Relaxed structures from a DFT study of SiH2 adsorbed on Co(0001)

They can include metastable forms and reference structures, such as a clean host or a free molecule. Learned potentials proposed many of the starting structures, and made any amorphous part.

A slab (Co64H2Si, net moment 102.9 μB), relaxed in rev-vdW-DF2 with the first 32 atoms held:
67
Lattice="9.913 0 0 -4.9565 8.5849 0 0 0 22.5" pbc="T T F"
Co 0 1.431 6
Co 2.478 1.431 6
Co 4.957 1.431 6
Co 7.435 1.431 6
Co -1.239 3.577 6
Co 1.239 3.577 6
Co 3.717 3.577 6
Co 6.196 3.577 6
Co -2.478 5.723 6
Co 0 5.723 6
Co 2.478 5.723 6
Co 4.957 5.723 6
Co -3.717 7.87 6
Co -1.239 7.87 6
Co 1.239 7.87 6
Co 3.717 7.87 6
Co 1.239 0.715 8.001
Co 3.717 0.715 8.001
Co 6.196 0.715 8.001
Co 8.674 0.715 8.001
Co 0 2.862 8.001
Co 2.478 2.862 8.001
Co 4.957 2.862 8.001
Co 7.435 2.862 8.001
Co -1.239 5.008 8.001
Co 1.239 5.008 8.001
Co 3.717 5.008 8.001
Co 6.196 5.008 8.001
Co -2.478 7.154 8.001
Co 0 7.154 8.001
Co 2.478 7.154 8.001
Co 4.957 7.154 8.001
Co 0.005 1.429 10.04
Co 2.486 1.421 10.019
Co 4.961 1.428 10.043
Co 7.441 1.427 10.04
Co -1.233 3.574 10.04
Co 1.246 3.575 10.035
Co 3.721 3.581 10.049
Co 6.203 3.572 10.039
Co -2.474 5.72 10.043
Co 0.001 5.726 10.019
Co 2.489 5.715 10.049
Co 4.962 5.719 10.031
Co -3.713 7.866 10.04
Co -1.233 7.867 10.042
Co 1.246 7.864 10.045
Co 3.722 7.868 10.041
Co 1.244 0.719 11.976
Co 3.72 0.715 11.982
Co 6.202 0.714 11.98
Co 8.679 0.717 11.979
Co 2.474 2.814 11.993
Co 4.961 2.846 11.991
Co 0.01 2.863 11.998
Co 7.444 2.859 11.978
Co -1.232 5.005 11.978
Co 1.199 5.024 11.989
Co 3.78 5.04 12.046
Co 6.218 5.004 11.978
Co -2.471 7.155 11.982
Co 0.003 7.152 11.981
Co 2.471 7.158 11.995
Co 4.967 7.168 11.975
H 4.021 5.156 13.603
Si 2.476 4.295 13.687
H 2.432 4.259 15.181

A slab (Co64H2Si, net moment 102.9 μB), relaxed in rev-vdW-DF2 with the first 32 atoms held:
67
Lattice="9.913 0 0 -4.9565 8.5849 0 0 0 22.5" pbc="T T F"
Co 0 1.431 6
Co 2.478 1.431 6
Co 4.957 1.431 6
Co 7.435 1.431 6
Co -1.239 3.577 6
Co 1.239 3.577 6
Co 3.717 3.577 6
Co 6.196 3.577 6
Co -2.478 5.723 6
Co 0 5.723 6
Co 2.478 5.723 6
Co 4.957 5.723 6
Co -3.717 7.87 6
Co -1.239 7.87 6
Co 1.239 7.87 6
Co 3.717 7.87 6
Co 1.239 0.715 8.001
Co 3.717 0.715 8.001
Co 6.196 0.715 8.001
Co 8.674 0.715 8.001
Co 0 2.862 8.001
Co 2.478 2.862 8.001
Co 4.957 2.862 8.001
Co 7.435 2.862 8.001
Co -1.239 5.008 8.001
Co 1.239 5.008 8.001
Co 3.717 5.008 8.001
Co 6.196 5.008 8.001
Co -2.478 7.154 8.001
Co 0 7.154 8.001
Co 2.478 7.154 8.001
Co 4.957 7.154 8.001
Co 0.005 1.427 10.04
Co 2.484 1.429 10.036
Co 4.96 1.435 10.049
Co 7.442 1.427 10.039
Co -1.235 3.574 10.043
Co 1.24 3.58 10.02
Co 3.727 3.569 10.049
Co 6.201 3.574 10.03
Co -2.474 5.72 10.04
Co 0.006 5.721 10.042
Co 2.485 5.718 10.045
Co 4.96 5.722 10.04
Co -3.713 7.868 10.04
Co -1.231 7.86 10.02
Co 1.243 7.868 10.043
Co 3.723 7.866 10.04
Co 1.249 0.717 11.997
Co 3.713 0.669 11.993
Co 6.2 0.7 11.991
Co 8.682 0.713 11.978
Co 0.007 2.859 11.978
Co 2.438 2.878 11.99
Co 5.019 2.895 12.044
Co 7.456 2.858 11.978
Co -1.232 5.009 11.982
Co 1.242 5.006 11.981
Co 3.709 5.012 11.995
Co 6.206 5.022 11.975
Co -2.474 7.158 11.976
Co 0.002 7.154 11.982
Co 2.484 7.154 11.98
Co 4.961 7.156 11.978
H 5.269 3.015 13.598
Si 3.719 2.152 13.687
H 3.683 2.119 15.182

A slab (Co64H2Si, net moment 102.6 μB), relaxed in rev-vdW-DF2 with the first 32 atoms held:
67
Lattice="9.913 0 0 -4.9565 8.5849 0 0 0 22.5" pbc="T T F"
Co 0 1.431 6
Co 2.478 1.431 6
Co 4.957 1.431 6
Co 7.435 1.431 6
Co -1.239 3.577 6
Co 1.239 3.577 6
Co 3.717 3.577 6
Co 6.196 3.577 6
Co -2.478 5.723 6
Co 0 5.723 6
Co 2.478 5.723 6
Co 4.957 5.723 6
Co -3.717 7.87 6
Co -1.239 7.87 6
Co 1.239 7.87 6
Co 3.717 7.87 6
Co 1.239 0.715 8.001
Co 3.717 0.715 8.001
Co 6.196 0.715 8.001
Co 8.674 0.715 8.001
Co 0 2.862 8.001
Co 2.478 2.862 8.001
Co 4.957 2.862 8.001
Co 7.435 2.862 8.001
Co -1.239 5.008 8.001
Co 1.239 5.008 8.001
Co 3.717 5.008 8.001
Co 6.196 5.008 8.001
Co -2.478 7.154 8.001
Co 0 7.154 8.001
Co 2.478 7.154 8.001
Co 4.957 7.154 8.001
Co 2.48 1.431 10.039
Co 4.959 1.428 10.041
Co 7.438 1.439 10.026
Co -1.245 3.571 10.025
Co 1.248 3.572 10.026
Co 3.723 3.574 10.045
Co -2.475 5.723 10.041
Co 0.005 5.717 10.039
Co 2.482 5.721 10.037
Co 4.962 5.72 10.045
Co -3.716 7.868 10.038
Co -1.234 7.867 10.039
Co 1.247 7.869 10.039
Co 3.726 7.864 10.026
Co 0.006 1.427 10.054
Co 6.199 3.575 10.051
Co 1.313 0.673 12.036
Co 3.741 0.713 11.979
Co 6.204 0.713 11.978
Co 8.62 0.679 11.992
Co 0.005 2.927 11.991
Co 2.481 2.873 11.983
Co 4.964 2.858 11.985
Co 7.447 2.855 11.995
Co -1.233 5.002 11.978
Co 1.244 5.007 11.979
Co 3.717 5.008 11.982
Co 6.202 5.003 11.985
Co -2.464 7.135 11.979
Co 0.01 7.148 11.975
Co 4.949 7.146 11.982
Co 2.482 7.151 11.979
H 1.569 0.532 13.578
Si 0.01 1.427 13.66
H -0.025 1.449 15.155
